Relaxed structures: La2PdSi3

Biaxial strain was applied to La2PdSi3 in the (001) plane. Positive strain is tensile. Indices refer to the conventional cell of the ordered crystal (Pmm2). The atoms and the rest of the lattice relaxed, so that the only stress is the imposed one.

La2PdSi3 (Pmm2), relaxed in PBEsol:
{"group": "Pmm2", "cell": {"a": 4.174, "b": 4.26, "c": 7.176}, "sites": [["La", "1a", 0, 0, 0.0028], ["La", "1c", 0.5, 0, 0.4947], ["Pd", "1b", 0, 0.5, 0.6653], ["Si", "1b", 0, 0.5, 0.332], ["Si", "1d", 0.5, 0.5, 0.1611], ["Si", "1d", 0.5, 0.5, 0.8301]]}

La2PdSi3 (Pmm2), relaxed in HSE06:
{"group": "Pmm2", "cell": {"a": 4.219, "b": 4.31, "c": 7.192}, "sites": [["La", "1a", 0, 0, 0.0029], ["La", "1c", 0.5, 0, 0.4944], ["Pd", "1b", 0, 0.5, 0.6656], ["Si", "1b", 0, 0.5, 0.3316], ["Si", "1d", 0.5, 0.5, 0.1614], ["Si", "1d", 0.5, 0.5, 0.8302]]}

La2PdSi3 (Pmm2), +1% biaxial strain in the (001) plane, relaxed in r2SCAN:
{"group": "Pmm2", "cell": {"a": 4.254, "b": 4.396, "c": 7.17}, "sites": [["La", "1a", 0, 0, 0.0018], ["La", "1c", 0.5, 0, 0.4953], ["Pd", "1b", 0, 0.5, 0.6664], ["Si", "1b", 0, 0.5, 0.3321], ["Si", "1d", 0.5, 0.5, 0.1614], ["Si", "1d", 0.5, 0.5, 0.8291]]}

La2PdSi3 (Pmm2), +1% biaxial strain in the (001) plane, relaxed in PBEsol:
{"group": "Pmm2", "cell": {"a": 4.216, "b": 4.303, "c": 7.13}, "sites": [["La", "1a", 0, 0, 0.0021], ["La", "1c", 0.5, 0, 0.4947], ["Pd", "1b", 0, 0.5, 0.6667], ["Si", "1b", 0, 0.5, 0.3322], ["Si", "1d", 0.5, 0.5, 0.1616], ["Si", "1d", 0.5, 0.5, 0.8288]]}

La2PdSi3 (Pmm2), +1% biaxial strain in the (001) plane, relaxed in HSE06:
{"group": "Pmm2", "cell": {"a": 4.261, "b": 4.354, "c": 7.15}, "sites": [["La", "1a", 0, 0, 0.0021], ["La", "1c", 0.5, 0, 0.4945], ["Pd", "1b", 0, 0.5, 0.6669], ["Si", "1b", 0, 0.5, 0.3319], ["Si", "1d", 0.5, 0.5, 0.1619], ["Si", "1d", 0.5, 0.5, 0.8289]]}

La2PdSi3 (Pmm2), +2% biaxial strain in the (001) plane, relaxed in r2SCAN:
{"group": "Pmm2", "cell": {"a": 4.296, "b": 4.44, "c": 7.128}, "sites": [["La", "1a", 0, 0, 0.0011], ["La", "1c", 0.5, 0, 0.4951], ["Pd", "1b", 0, 0.5, 0.6678], ["Si", "1b", 0, 0.5, 0.3323], ["Si", "1d", 0.5, 0.5, 0.1619], ["Si", "1d", 0.5, 0.5, 0.8278]]}

La2PdSi3 (Pmm2), +2% biaxial strain in the (001) plane, relaxed in PBEsol:
{"group": "Pmm2", "cell": {"a": 4.257, "b": 4.345, "c": 7.085}, "sites": [["La", "1a", 0, 0, 0.0014], ["La", "1c", 0.5, 0, 0.4945], ["Pd", "1b", 0, 0.5, 0.6683], ["Si", "1b", 0, 0.5, 0.3323], ["Si", "1d", 0.5, 0.5, 0.1621], ["Si", "1d", 0.5, 0.5, 0.8275]]}

La2PdSi3 (Pmm2), +2% biaxial strain in the (001) plane, relaxed in HSE06:
{"group": "Pmm2", "cell": {"a": 4.303, "b": 4.397, "c": 7.11}, "sites": [["La", "1a", 0, 0, 0.0013], ["La", "1c", 0.5, 0, 0.4944], ["Pd", "1b", 0, 0.5, 0.6683], ["Si", "1b", 0, 0.5, 0.3322], ["Si", "1d", 0.5, 0.5, 0.1623], ["Si", "1d", 0.5, 0.5, 0.8276]]}

La2PdSi3 (Pmm2), +3% biaxial strain in the (001) plane, relaxed in r2SCAN:
{"group": "Pmm2", "cell": {"a": 4.339, "b": 4.483, "c": 7.087}, "sites": [["La", "1a", 0, 0, 0.0004], ["La", "1c", 0.5, 0, 0.4949], ["Pd", "1b", 0, 0.5, 0.6693], ["Si", "1b", 0, 0.5, 0.3323], ["Si", "1d", 0.5, 0.5, 0.1625], ["Si", "1d", 0.5, 0.5, 0.8266]]}

La2PdSi3 (Pmm2), +3% biaxial strain in the (001) plane, relaxed in PBEsol:
{"group": "Pmm2", "cell": {"a": 4.299, "b": 4.388, "c": 7.041}, "sites": [["La", "1a", 0, 0, 0.0007], ["La", "1c", 0.5, 0, 0.4943], ["Pd", "1b", 0, 0.5, 0.6699], ["Si", "1b", 0, 0.5, 0.3324], ["Si", "1d", 0.5, 0.5, 0.1627], ["Si", "1d", 0.5, 0.5, 0.8261]]}

La2PdSi3 (Pmm2), +3% biaxial strain in the (001) plane, relaxed in HSE06:
{"group": "Pmm2", "cell": {"a": 4.345, "b": 4.44, "c": 7.072}, "sites": [["La", "1a", 0, 0, 0.0006], ["La", "1c", 0.5, 0, 0.4942], ["Pd", "1b", 0, 0.5, 0.6698], ["Si", "1b", 0, 0.5, 0.3325], ["Si", "1d", 0.5, 0.5, 0.1627], ["Si", "1d", 0.5, 0.5, 0.8264]]}

La2PdSi3 (Pmm2), +3% biaxial strain in the (001) plane, other dimensions held, relaxed in r2SCAN:
{"group": "Pmm2", "cell": {"a": 4.339, "b": 4.483, "c": 7.212}, "sites": [["La", "1a", 0, 0, 0.0013], ["La", "1c", 0.5, 0, 0.4951], ["Pd", "1b", 0, 0.5, 0.6677], ["Si", "1b", 0, 0.5, 0.3331], ["Si", "1d", 0.5, 0.5, 0.1615], ["Si", "1d", 0.5, 0.5, 0.8274]]}

La2PdSi3 (Pmm2), +3% biaxial strain in the (001) plane, other dimensions held, relaxed in PBEsol:
{"group": "Pmm2", "cell": {"a": 4.299, "b": 4.388, "c": 7.176}, "sites": [["La", "1a", 0, 0, 0.0017], ["La", "1c", 0.5, 0, 0.4944], ["Pd", "1b", 0, 0.5, 0.6682], ["Si", "1b", 0, 0.5, 0.3333], ["Si", "1d", 0.5, 0.5, 0.1616], ["Si", "1d", 0.5, 0.5, 0.8269]]}

La2PdSi3 (Pmm2), +3% biaxial strain in the (001) plane, other dimensions held, relaxed in HSE06:
{"group": "Pmm2", "cell": {"a": 4.345, "b": 4.44, "c": 7.192}, "sites": [["La", "1a", 0, 0, 0.0016], ["La", "1c", 0.5, 0, 0.4943], ["Pd", "1b", 0, 0.5, 0.6682], ["Si", "1b", 0, 0.5, 0.3329], ["Si", "1d", 0.5, 0.5, 0.1619], ["Si", "1d", 0.5, 0.5, 0.8272]]}
